Relaxed structures from a DFT study of these cases:
- an O vacancy with added H near the interface of La-doped HfO2/SiO2 on Si(001)
- an O vacancy near the interface of La-doped HfO2/SiO2 on Si(001)

They can include metastable forms and reference structures, such as a clean host or a free molecule. Learned potentials proposed many of the starting structures, and made any amorphous part.

A periodic cell (H5Hf29La4O127Si122, charge +3), relaxed in HSE06:
287
Lattice="10.8885 0 0 0 10.8885 0 -0.2157 0.2866 38.3443" pbc="T T T"
Si 7.35 1.454 0.203
Si 6.429 6.524 0.348
Si 3.562 9.419 0.375
Si 9.253 3.897 0.518
Si 1.676 6.968 0.532
Si 9.975 9.989 0.535
Si 4.319 4.28 0.566
Si 0.722 0.892 0.675
Si 5.55 2.564 1.547
Si 5.34 8.254 1.549
Si 8.018 5.446 1.734
Si 0.001 8.153 1.689
Si 8.267 0.027 1.819
Si 10.775 2.718 1.854
Si 2.804 5.463 1.901
Si 2.518 10.86 1.856
Si 4.064 1.353 2.982
Si 9.458 6.811 3.011
Si 6.752 9.527 2.977
Si 6.748 3.992 3.075
Si 1.338 4.079 3.108
Si 4.114 6.919 3.141
Si 1.264 9.459 3.217
Si 9.464 1.413 3.271
Si 2.721 2.704 4.408
Si 5.426 5.436 4.415
Si 10.826 5.457 4.4
Si 8.106 8.168 4.374
Si 5.395 10.876 4.368
Si 8.076 2.748 4.545
Si 2.689 8.158 4.522
Si 10.831 10.878 4.527
Si 6.711 1.335 5.806
Si 1.361 1.352 5.808
Si 4.038 4.095 5.769
Si 9.495 4.113 5.807
Si 1.3 6.778 5.806
Si 6.798 6.786 5.773
Si 4.066 9.546 5.798
Si 9.441 9.506 5.796
Si -0.03 2.729 7.13
Si 5.374 2.728 7.14
Si 2.67 5.42 7.141
Si 5.418 8.152 7.121
Si 10.833 8.165 7.136
Si 8.099 10.869 7.141
Si 8.148 5.457 7.164
Si 2.712 10.885 7.167
Si 4.038 1.375 8.519
Si 9.476 1.355 8.469
Si 1.323 4.07 8.504
Si 6.765 4.075 8.485
Si 4.044 6.793 8.476
Si 9.5 6.815 8.511
Si 1.329 9.511 8.493
Si 6.76 9.513 8.499
Si 8.095 2.688 9.84
Si 5.407 5.439 9.836
Si -0.018 5.454 9.841
Si 8.123 8.159 9.844
Si -0.016 10.914 9.817
Si 5.423 10.904 9.84
Si 2.661 2.709 9.865
Si 2.685 8.133 9.851
Si 9.493 4.062 11.121
Si 9.499 9.554 11.128
Si 1.316 1.362 11.242
Si 4.044 4.063 11.181
Si 1.347 6.763 11.246
Si 6.769 6.795 11.2
Si 4.061 9.536 11.151
Si 6.731 1.361 11.267
Si 10.813 2.766 12.546
Si 8.134 5.364 12.483
Si -0.04 8.213 12.478
Si 5.409 8.2 12.516
Si 2.736 10.875 12.539
Si 8.175 10.88 12.529
Si 5.304 2.72 12.627
Si 2.718 5.35 12.6
Si 9.511 6.773 13.745
Si 1.337 9.549 13.85
Si 9.478 1.392 13.9
Si 6.746 4.08 13.901
Si 4.082 6.805 13.858
Si 6.808 9.54 13.88
Si 1.341 3.975 14.01
Si 3.939 1.348 14.069
Si 0.342 0.388 15.059
Si 0.277 5.763 15.055
Si 7.936 7.857 15.067
Si 2.5 7.963 15.122
Si 5.679 0.229 15.202
Si 7.854 2.483 15.211
Si 5.666 5.717 15.185
Si 2.004 2.086 15.375
O 1.372 6.868 15.596
O 6.759 1.358 15.717
O 6.8 6.837 15.668
H 5.05 5.163 16.422
O 8.801 8.356 16.404
H -0.06 10.836 16.42
O 10.484 5.276 16.474
O 3.164 8.53 16.536
O 8.464 3.183 16.578
O 5.134 10.366 16.568
O 2 2.23 17.082
Si 3.897 9.709 17.32
O 2.857 10.799 17.846
Si 9.009 8.167 17.946
Si 8.27 3.803 18.026
O 7.332 5.141 18.038
Si 10.608 5.475 18.029
Si 1.978 1.171 18.308
O 10.04 6.971 18.482
O 1.215 5.455 18.636
O 9.573 9.505 18.619
O 0.507 0.581 18.739
O 9.687 4.312 18.693
O 4.509 9.104 18.741
O 7.667 7.747 18.768
O 7.575 2.696 18.962
Si 7.025 6.279 19.128
O 5.42 6.542 19.178
Si 4.456 7.746 19.634
Si 10.372 10.548 19.551
O 2.568 1.739 19.721
O 5.586 1.098 19.787
O 2.942 7.198 19.771
Si 2.072 5.847 19.919
Si 6.544 2.328 20.119
O 3.139 4.67 20.207
O 9.354 0.543 20.406
O 5.684 3.711 20.455
O 7.713 5.924 20.562
O 0.21 9.482 20.631
Hf 4.643 10.58 20.825
O 2.755 9.877 20.913
O 5.083 8.428 20.986
La 9.589 7.432 21.107
Si 4.358 4.323 21.186
O 0.987 6.016 21.184
O 7.393 2.157 21.513
Hf 2.284 2.002 21.653
O 8.334 9.149 21.656
Si 1.4 9.839 21.742
O 1.089 3.53 21.857
Hf 8.272 0.324 22.015
O 4.99 5.604 21.959
O 6.236 10.503 22.077
O 1.053 0.476 22.28
O 3.92 0.816 22.314
O 3.843 3.274 22.286
La 7.147 4.514 22.484
Si 1.122 4.984 22.525
Hf 6.515 8.505 22.47
O 7.59 6.861 23.048
O 1.287 8.815 22.968
O 2.424 5.546 23.305
O 9.513 0.703 23.465
O 10.661 4.977 23.453
H 10.299 6.483 23.597
O 10.025 7.45 23.554
Hf 4.275 6.242 23.831
O 4.987 8.087 23.833
O 2.154 2.071 23.996
Hf 4.157 1.711 24.12
O 5.981 2.533 24.127
O 7.316 9.296 24.21
Hf 0.37 1.158 24.346
O 5.886 5.142 24.372
Hf 0.52 8.484 24.832
Hf 8.298 7.539 24.873
O 4.261 10.833 25.102
O 1.073 10.441 25.232
O 0.583 6.469 25.449
O 10.395 2.554 25.57
Hf 10.611 4.616 25.58
O 8.791 5.667 25.582
Hf 5.838 9.562 25.587
Hf 6.013 3.699 25.781
O 3.907 6.17 25.785
O 9.626 8.784 25.841
O 4.285 2.745 26.168
O 6.745 7.716 26.184
O 2.009 8.301 26.193
O 7.734 3.128 26.488
Hf 2.796 10.137 26.654
O 1.408 4.404 26.76
Hf 2.127 6.292 26.768
O 4.452 8.762 26.821
O 7.017 10.463 26.972
O 1.898 1.037 27.213
O 6.256 5.214 27.228
Hf 5.176 6.945 27.36
Hf 9.234 2.273 27.532
O 9.83 0.354 27.57
O 9.877 4.381 27.589
Hf 8.211 5.567 27.642
O 4.365 0.235 27.784
Hf 3.444 2.095 27.936
Hf 8.878 9.373 27.852
O 8.746 7.371 28.03
O 3.601 6.046 28.285
O 0.912 6.413 28.412
O 1.919 9.68 28.53
Hf 6.221 0.394 28.725
O -0.025 2.419 28.792
Hf 0.835 4.324 28.929
Hf 0.572 0.445 28.988
O 7.724 1.929 28.971
O 2.595 3.449 29.112
O 5.182 2.196 29.208
O 10.404 9.406 29.223
O 5.683 7.289 29.271
O 7.604 9.82 29.399
O 7.999 4.879 29.54
O 2.521 0.975 29.733
Hf 1.028 7.978 29.696
O 3.07 7.974 30.04
O 5.229 10.175 30.153
Hf 6.755 3.375 30.272
Hf 4.053 6.182 30.258
Hf 3.217 10.019 30.265
O 5.142 4.495 30.556
O -0.149 4.635 30.748
O 2.104 5.453 30.656
Hf 6.477 8.581 30.715
O 10.59 7.253 30.925
O 8.088 7.534 30.886
O -0.031 0.652 30.989
Hf 9.08 5.85 31.148
La 3.633 2.4 31.296
O 1.383 9.315 31.305
O 6.136 2.037 31.727
O 1.191 2.911 31.827
O 5.096 7.393 31.774
Si 1.328 4.627 31.878
La 9.72 9.139 31.912
O 7.9 4.192 31.959
O 3.332 10.842 32.068
Si 0.071 1.749 32.173
O 9.44 2.227 32.376
O 7.239 9.543 32.496
O 2.959 4.37 32.615
O 9.257 6.513 33.073
Si 8.537 3.296 33.179
O 0.679 5.327 33.162
Hf 2.222 9.633 33.254
Si 6.044 1.962 33.364
Si 4.619 7.409 33.36
O 3.077 7.866 33.354
O 0.558 1.163 33.618
O 4.818 3.033 33.638
O 5.783 0.441 33.818
O 4.822 5.854 33.812
Si 3.984 4.459 33.881
O 0.182 9.636 33.901
Si 6.478 9.837 33.931
O 7.388 2.545 34.013
Si 10.196 5.589 34
O 5.474 8.561 34.105
O 9.442 4.157 34.163
O 3.052 10.533 34.754
Si -0.013 11.025 34.8
O 9.379 0.533 35.234
O 7.404 9.856 35.247
O 3.277 4.412 35.281
O 10.55 6.154 35.432
O 2.733 1.97 35.992
Si 2.585 0.361 36.114
O 0.957 10.965 36.075
Si 8.245 10.8 36.288
Si 2.511 3.516 36.392
O 0.973 4.018 36.361
Si 0.129 5.352 36.771
O 7.237 0.936 37.054
O 3.427 10.629 37.337
H 6.849 7.324 37.45
O 9.105 9.958 37.361
O 9.71 4.916 37.568
O 1.012 6.412 37.558
H 0.909 1.711 37.705
O 3.184 3.82 37.79
O 8.043 3.052 38.224
O 5.103 5.673 38.216
O 2.432 8.425 38.269

A periodic cell (H5Hf29La4O127Si122, charge +1), relaxed in HSE06:
287
Lattice="10.8885 0 0 0 10.8885 0 -0.2157 0.2866 38.3443" pbc="T T T"
Si 7.332 1.466 0.173
Si 6.387 6.579 0.335
Si 3.537 9.437 0.318
Si 9.205 3.944 0.479
Si 4.289 4.309 0.54
Si 1.624 6.991 0.532
Si 0.639 0.922 0.629
Si 9.911 9.998 0.562
Si 5.532 2.615 1.536
Si 5.298 8.308 1.541
Si 7.983 5.501 1.712
Si 10.863 8.198 1.712
Si 2.485 0.036 1.772
Si 8.227 0.084 1.837
Si 10.731 2.772 1.82
Si 2.771 5.497 1.888
Si 4.006 1.427 2.947
Si 9.404 6.879 3.008
Si 6.691 9.603 2.978
Si 1.281 4.145 3.093
Si 6.707 4.069 3.064
Si 4.062 6.985 3.128
Si 1.241 9.555 3.189
Si 9.418 1.501 3.264
Si 5.336 0.083 4.357
Si 2.676 2.787 4.393
Si 5.388 5.525 4.408
Si 10.781 5.542 4.394
Si 8.059 8.256 4.369
Si 10.802 0.086 4.511
Si 8.038 2.845 4.543
Si 2.651 8.256 4.508
Si 6.655 1.443 5.795
Si 1.314 1.458 5.807
Si 3.986 4.196 5.757
Si 9.445 4.222 5.812
Si 1.246 6.89 5.793
Si 6.747 6.891 5.773
Si 9.397 9.613 5.78
Si 4.012 9.655 5.799
Si 8.056 0.1 7.126
Si 5.329 2.849 7.14
Si 10.818 2.852 7.13
Si 2.626 5.543 7.128
Si 5.375 8.276 7.118
Si 10.787 8.286 7.135
Si 2.667 0.119 7.176
Si 8.103 5.579 7.171
Si 3.986 1.516 8.532
Si 9.421 1.49 8.458
Si 1.274 4.213 8.502
Si 6.709 4.212 8.492
Si 3.99 6.931 8.468
Si 9.447 6.954 8.522
Si 1.272 9.648 8.5
Si 6.71 9.651 8.495
Si 5.383 0.164 9.847
Si 10.818 0.183 9.817
Si 8.053 2.831 9.84
Si 5.353 5.596 9.84
Si 10.83 5.604 9.85
Si 2.618 2.878 9.878
Si 2.643 8.282 9.853
Si 8.068 8.312 9.853
Si 9.447 4.213 11.124
Si 9.429 9.733 11.13
Si 1.258 1.537 11.242
Si 3.984 4.257 11.208
Si 6.701 6.96 11.214
Si 4.015 9.694 11.16
Si 6.68 1.528 11.276
Si 1.302 6.931 11.256
Si 2.692 0.176 12.525
Si 8.081 5.526 12.469
Si 10.799 8.406 12.455
Si 8.119 0.172 12.558
Si 5.26 2.911 12.63
Si 10.774 2.946 12.573
Si 5.354 8.375 12.554
Si 2.67 5.556 12.655
Si 9.454 6.963 13.689
Si 1.271 9.766 13.824
Si 9.427 1.581 13.928
Si 6.7 4.266 13.916
Si 4.012 7.033 13.945
Si 6.742 9.733 13.918
Si 3.872 1.561 14.055
Si 1.283 4.179 14.057
Si 0.306 0.592 15.079
Si 0.192 5.995 15.055
Si 7.916 8.045 15.052
Si 5.584 0.447 15.212
Si 5.628 5.91 15.208
Si 2.402 8.244 15.184
Si 7.806 2.677 15.251
Si 1.97 2.302 15.444
O 6.766 7.033 15.63
O 1.283 7.115 15.574
O 6.689 1.556 15.713
O 8.855 8.514 16.315
H 5.043 5.34 16.448
O 10.323 5.55 16.427
H 10.789 10.954 16.399
O 8.428 3.34 16.613
O 2.913 8.956 16.599
O 4.931 10.677 16.563
O 2.053 2.467 17.128
Si 3.755 10.041 17.43
O 7.411 5.439 17.934
Si 9.018 8.408 17.893
Si 8.279 4.071 18.032
Si 10.604 5.743 17.989
O 2.881 0.269 18.205
O 1.287 5.712 18.323
O 10.029 7.227 18.448
O 9.568 9.818 18.396
Si 1.87 1.541 18.468
O 0.341 0.981 18.561
O 7.608 8.05 18.592
O 9.726 4.533 18.656
O 4.521 9.326 18.717
O 7.507 3.062 19.017
Si 7.073 6.574 19.043
O 5.447 6.742 19.024
Si 10.269 10.874 19.382
O 5.725 1.115 19.58
O 2.961 7.453 19.601
Si 4.494 7.903 19.575
Si 2.017 6.113 19.726
O 2.165 2.156 19.947
Si 6.418 2.482 20.038
O 3.149 4.975 19.966
O 9.152 0.75 20.237
O 5.422 3.723 20.433
O 0.255 9.935 20.401
O 7.724 6.223 20.468
Hf 4.688 10.648 20.632
O 0.852 6.276 20.79
O 5.212 8.573 20.902
O 2.853 10.01 20.926
Si 4.236 4.636 21.084
O 7.205 2.251 21.449
H 10.096 3.066 21.424
La 10.005 7.6 21.358
O 8.275 9.365 21.601
Si 1.4 10.053 21.584
O 4.071 1.277 21.822
O 5.044 5.846 21.815
Hf 8.13 0.474 21.878
Hf 2.334 2.278 21.979
O 3.438 3.938 22.305
La 7.318 4.689 22.312
O 6.01 10.624 22.304
O 1.254 0.539 22.436
Hf 6.668 8.474 22.474
O 0.992 8.796 22.463
Si 10.098 2.746 22.876
O 7.764 6.899 23.005
O 9.43 1.28 23.11
O 0.756 2.818 23.415
O 2.639 6.919 23.513
Hf 4.787 0.972 23.731
O 9.36 3.934 23.686
O 10.205 7.399 23.664
Hf 4.406 6.217 23.786
O 5.286 7.962 23.93
O 2.97 1.773 24.058
O 6.248 2.076 24.218
O 6.016 4.839 24.188
O 7.494 9.238 24.234
Hf 1.154 7.88 24.321
Hf 1.249 1.069 24.83
Hf 8.632 7.481 24.888
O 1.544 9.96 24.923
O 0.833 5.81 25.14
O 4.499 10.458 25.112
Hf 10.545 4.249 25.521
Hf 6.217 3.483 25.69
O 9.018 5.64 25.718
Hf 6.044 9.24 25.654
O 10.596 2.103 25.789
O 4.077 5.823 25.753
O 9.62 8.641 26.117
O 2.015 7.863 26.231
O 6.951 7.488 26.298
O 7.979 2.987 26.415
O 4.688 2.623 26.541
O 2.209 0.875 26.618
Hf 2.864 9.703 26.585
Hf 2.224 5.857 26.654
O 1.474 3.985 26.807
O 4.528 8.444 26.793
O 7.055 10.25 27.098
O 6.421 4.978 27.197
Hf 5.271 6.631 27.326
Hf 9.329 2.009 27.544
O 9.973 4.115 27.599
Hf 8.346 5.384 27.645
O 9.837 10.969 27.785
Hf 3.524 1.839 27.892
Hf 8.882 9.088 27.913
O 4.249 10.739 28.018
O 3.681 5.752 28.243
O 0.993 6.123 28.316
O 8.881 7.09 28.343
O 1.78 9.523 28.391
Hf 6.27 11.046 28.82
O 0.021 2.132 28.876
Hf 0.907 4.047 28.879
O 7.698 1.731 28.983
O 2.678 3.183 29.11
O 5.153 1.892 29.327
O 5.701 7.072 29.275
Hf 0.431 11.032 29.29
O 10.336 9.147 29.407
O 8.06 4.612 29.545
O 7.609 9.622 29.539
O 2.362 0.77 29.635
Hf 1.015 7.734 29.56
O 3.055 7.793 29.893
Hf 3.257 9.851 30.019
Hf 4.053 5.978 30.197
O 5.257 9.948 30.248
Hf 6.759 3.178 30.265
O 5.153 4.311 30.521
O 2.12 5.231 30.615
O -0.121 4.408 30.736
Hf 6.459 8.353 30.737
O 10.677 7.009 30.897
O 8.076 7.319 30.969
Hf 9.112 5.651 31.062
O 1.415 9.227 31.129
O 10.71 0.444 31.223
La 3.615 2.196 31.236
O 6.159 1.906 31.777
O 1.189 2.699 31.838
Si 1.305 4.427 31.83
O 5.023 7.21 31.776
La 9.694 8.869 31.89
O 3.349 10.713 31.894
O 7.861 4.118 31.998
Si 0.015 1.642 32.292
O 9.424 2.212 32.467
O 2.951 4.193 32.581
O 7.239 9.353 32.564
O 9.334 6.418 33.019
Hf 2.223 9.565 33.076
Si 8.476 3.256 33.243
O 0.67 5.071 33.161
Si 4.548 7.281 33.348
O 3.019 7.788 33.332
Si 6.029 1.841 33.397
O 4.796 2.897 33.691
O 5.778 0.313 33.848
O 0.508 1.136 33.757
O 4.738 5.735 33.845
O 0.211 9.555 33.84
Si 3.938 4.313 33.856
Si 6.44 9.69 33.949
Si 10.211 5.481 33.969
O 7.352 2.456 34.075
O 5.406 8.429 34.115
O 9.343 4.132 34.259
O 2.967 10.543 34.624
Si -0.022 10.874 34.81
O 3.178 4.293 35.24
O 9.356 0.338 35.263
O 7.302 9.734 35.329
O 10.618 6.106 35.376
Si 2.543 0.27 36.037
O 2.631 1.889 36.068
O 0.934 10.793 36.11
Si 8.184 10.696 36.302
Si 2.459 3.451 36.402
O 0.932 3.984 36.471
Si 0.101 5.351 36.757
O 7.232 0.913 37.059
O 3.446 10.541 37.235
H 6.797 7.387 37.438
O 8.998 9.883 37.442
O 9.642 4.971 37.53
H 0.723 1.711 37.625
O 0.937 6.433 37.577
O 3.197 3.807 37.769
O 7.998 3.085 38.206
O 5.058 5.729 38.213
O 2.388 8.438 38.283

A periodic cell (H4Hf29La4O128Si122), relaxed in r2SCAN:
287
Lattice="10.8885 0 0 0 10.8885 0 -0.2157 0.2866 38.3443" pbc="T T T"
Si 7.358 1.438 0.176
Si 6.442 6.521 0.326
Si 3.56 9.42 0.304
Si 9.256 3.903 0.511
Si 4.316 4.265 0.522
Si 1.675 6.942 0.509
Si 9.968 9.977 0.491
Si 0.718 0.886 0.624
Si 5.551 2.558 1.522
Si 5.346 8.261 1.511
Si 8.018 5.443 1.733
Si 0.003 8.146 1.66
Si 8.279 0.022 1.805
Si 10.787 2.711 1.828
Si 2.522 10.857 1.805
Si 2.814 5.448 1.88
Si 4.064 1.345 2.956
Si 9.466 6.81 2.999
Si 6.761 9.523 2.958
Si 6.746 3.985 3.063
Si 1.347 4.071 3.092
Si 4.127 6.914 3.111
Si 1.277 9.457 3.183
Si 9.477 1.41 3.255
Si 2.73 2.697 4.398
Si 5.433 5.437 4.406
Si 10.837 5.453 4.39
Si 8.114 8.167 4.367
Si 5.401 10.873 4.352
Si 8.087 2.745 4.531
Si 2.701 8.156 4.497
Si 10.847 10.873 4.512
Si 1.372 1.347 5.803
Si 6.722 1.332 5.796
Si 4.047 4.092 5.763
Si 9.504 4.11 5.802
Si 1.315 6.779 5.794
Si 6.808 6.784 5.769
Si 4.075 9.541 5.787
Si 9.455 9.505 5.79
Si -0.019 2.726 7.131
Si 5.389 2.728 7.138
Si 2.682 5.421 7.139
Si -0.039 8.164 7.135
Si 5.43 8.152 7.121
Si 8.113 10.869 7.139
Si 8.161 5.457 7.166
Si 2.726 10.88 7.166
Si 4.054 1.372 8.52
Si 9.49 1.351 8.478
Si 1.334 4.071 8.506
Si 6.779 4.075 8.492
Si 4.059 6.792 8.482
Si 9.517 6.815 8.516
Si 1.344 9.51 8.501
Si 6.775 9.515 8.502
Si 0 10.911 9.834
Si 2.675 2.709 9.867
Si 8.113 2.689 9.853
Si 5.422 5.44 9.851
Si -0.003 5.454 9.854
Si 2.703 8.134 9.866
Si 8.144 8.166 9.852
Si 5.439 10.906 9.852
Si 9.513 4.06 11.142
Si 4.054 4.059 11.192
Si 6.793 6.801 11.21
Si 4.079 9.539 11.172
Si 9.518 9.553 11.158
Si 1.335 1.367 11.258
Si 6.749 1.363 11.284
Si 1.365 6.763 11.264
Si 8.155 5.371 12.499
Si -0.02 8.207 12.512
Si 5.443 8.209 12.535
Si 5.314 2.72 12.645
Si -0.051 2.769 12.576
Si 2.729 5.34 12.62
Si 2.755 10.884 12.565
Si 8.197 10.891 12.56
Si 9.536 6.759 13.781
Si 9.5 1.405 13.943
Si 6.756 4.089 13.907
Si 4.109 6.798 13.851
Si 6.839 9.546 13.915
Si 1.355 9.559 13.88
Si 3.954 1.355 14.108
Si 1.355 3.975 14.061
Si 0.356 0.387 15.111
Si 0.293 5.761 15.131
Si 7.987 7.869 15.11
Si 2.545 7.962 15.12
Si 5.71 0.244 15.237
Si 7.879 2.53 15.248
Si 5.689 5.727 15.209
Si 2.019 2.091 15.447
O 1.412 6.875 15.582
O 6.789 1.386 15.726
O 6.823 6.849 15.659
H 5.062 5.17 16.433
O 8.898 8.36 16.383
O 3.272 8.491 16.492
H -0.065 10.823 16.458
O 8.467 3.305 16.56
O 10.552 5.299 16.557
O 5.168 10.378 16.582
O 2.019 2.255 17.123
Si 3.912 9.708 17.321
O 2.78 10.778 17.651
Si 9.01 8.228 17.976
Si 8.243 3.864 18.06
O 7.31 5.199 18.071
Si 10.596 5.531 18.135
Si 2.018 1.14 18.342
O 10.011 7.022 18.505
O 9.59 9.61 18.522
O 7.572 7.838 18.586
O 9.661 4.345 18.73
O 4.468 9.145 18.744
O 0.539 0.611 18.778
O 1.177 5.492 18.778
O 7.589 2.66 18.882
Si 7.011 6.397 19.139
O 5.394 6.626 19.163
Si 10.378 10.553 19.577
O 5.607 1.096 19.73
O 2.746 1.624 19.701
Si 4.416 7.793 19.675
O 2.904 7.246 19.792
Si 2.113 5.848 20.038
Si 6.565 2.332 20.087
O 3.25 4.716 20.148
O 5.729 3.73 20.306
O 9.369 0.567 20.41
O 7.717 6.118 20.555
O 0.207 9.466 20.608
O 2.716 9.939 20.831
Hf 4.617 10.651 20.83
O 5.021 8.512 21.006
Si 4.447 4.297 21.15
O 1.133 6.005 21.372
O 7.425 2.157 21.46
La 9.756 7.323 21.451
O 8.22 9.155 21.542
O 1.343 3.569 21.636
Hf 2.33 1.921 21.666
Si 1.398 9.821 21.731
O 5.057 5.582 21.906
Hf 8.27 0.333 22.026
O 6.202 10.667 22.076
O 3.982 3.148 22.176
O 1.019 0.454 22.268
O 3.877 0.706 22.414
La 7.336 4.607 22.478
Hf 6.487 8.678 22.46
Si 1.434 4.854 22.631
O 1.345 8.751 22.92
O 9.052 5.858 23.081
O 2.757 5.493 23.306
O 6.819 6.901 23.288
O 9.496 0.856 23.45
O 9.764 8.249 23.537
O 0.338 4.386 23.707
Hf 4.586 6.357 23.793
O 2.152 2.1 23.936
O 4.843 8.39 23.903
Hf 4.157 1.673 24.179
O 7.351 9.381 24.181
O 6.019 2.284 24.308
Hf 0.342 1.257 24.356
O 5.872 4.924 24.422
Hf 8.352 7.344 24.62
Hf 0.417 8.549 24.79
O 1.006 10.491 25.189
O 4.221 10.862 25.239
O 0.582 6.503 25.286
Hf 5.831 9.487 25.502
Hf 10.619 4.643 25.559
O 10.374 2.524 25.716
O 8.834 5.689 25.728
O 3.963 6.268 25.727
Hf 6.008 3.594 25.847
O 9.602 8.639 26.022
O 6.73 7.661 26.076
O 4.222 2.714 26.223
O 1.959 8.336 26.199
O 7.757 3.145 26.594
Hf 2.146 6.342 26.638
Hf 2.788 10.11 26.637
O 1.406 4.445 26.748
O 4.45 8.775 26.864
O 6.984 10.391 27.05
O 1.875 1.017 27.218
O 6.223 5.165 27.286
Hf 5.207 6.951 27.298
O 9.795 0.34 27.62
Hf 9.283 2.29 27.563
O 9.886 4.389 27.703
Hf 8.182 5.55 27.674
Hf 8.848 9.301 27.792
Hf 3.413 2.063 27.972
O 4.24 11.017 28.055
O 3.577 6.08 28.23
O 8.588 7.343 28.231
O 0.92 6.456 28.329
O 1.881 9.663 28.515
Hf 6.291 0.363 28.774
O 0.033 2.415 28.821
Hf 0.841 4.364 28.863
Hf 0.548 0.414 28.966
O 7.728 1.906 29.055
O 2.617 3.482 29.111
O 5.185 2.186 29.216
O 10.387 9.363 29.219
O 5.67 7.294 29.263
O 7.658 9.828 29.516
O 7.972 4.848 29.6
Hf 1.048 7.956 29.668
O 2.428 1.014 29.774
O 3.102 8.019 30.061
Hf 3.3 10.066 30.08
Hf 4.05 6.179 30.181
O 5.297 10.203 30.243
Hf 6.743 3.36 30.278
O 5.116 4.492 30.566
O 2.077 5.528 30.636
O -0.146 4.639 30.747
Hf 6.45 8.552 30.698
O 10.575 7.256 30.904
O -0.09 0.652 30.99
O 8.055 7.529 30.988
Hf 9.065 5.857 31.13
O 1.332 9.347 31.242
La 3.622 2.388 31.274
La 9.663 9.266 31.674
O 6.116 2.029 31.768
O 1.179 2.917 31.823
Si 1.297 4.645 31.823
O 5.088 7.349 31.781
O 7.869 4.199 32.01
O 3.365 10.791 31.979
Si 0.045 1.768 32.148
O 9.405 2.22 32.377
O 7.192 9.567 32.517
O 2.965 4.388 32.568
O 9.233 6.426 33.084
Hf 2.196 9.601 33.089
Si 8.516 3.29 33.198
O 0.701 5.288 33.175
Si 4.58 7.401 33.337
O 3.026 7.83 33.324
Si 6.02 1.965 33.393
O 0.533 1.214 33.621
O 4.803 3.046 33.701
Si 3.954 4.47 33.85
O 0.161 9.651 33.821
O 5.739 0.455 33.892
O 4.792 5.865 33.872
Si 6.419 9.835 33.922
Si 10.201 5.533 33.977
O 7.376 2.531 34.056
O 5.404 8.566 34.119
O 9.465 4.092 34.212
O 3.002 10.524 34.657
Si -0.023 11.006 34.728
O 9.367 0.505 35.223
O 3.177 4.417 35.236
O 7.339 9.83 35.272
O 10.565 6.119 35.419
Si 2.554 0.323 36.014
O 2.721 1.941 35.988
O 0.925 10.944 36.046
Si 8.227 10.774 36.24
Si 2.487 3.488 36.349
O 0.935 3.952 36.427
Si 0.121 5.324 36.747
O 7.246 0.929 37.052
O 3.405 10.593 37.263
H 6.879 7.311 37.435
O 9.068 9.93 37.353
O 9.692 4.952 37.58
O 1.025 6.37 37.553
H 0.898 1.708 37.66
O 3.201 3.805 37.745
O 8.042 3.054 38.232
O 5.111 5.67 38.204
O 2.435 8.401 38.263
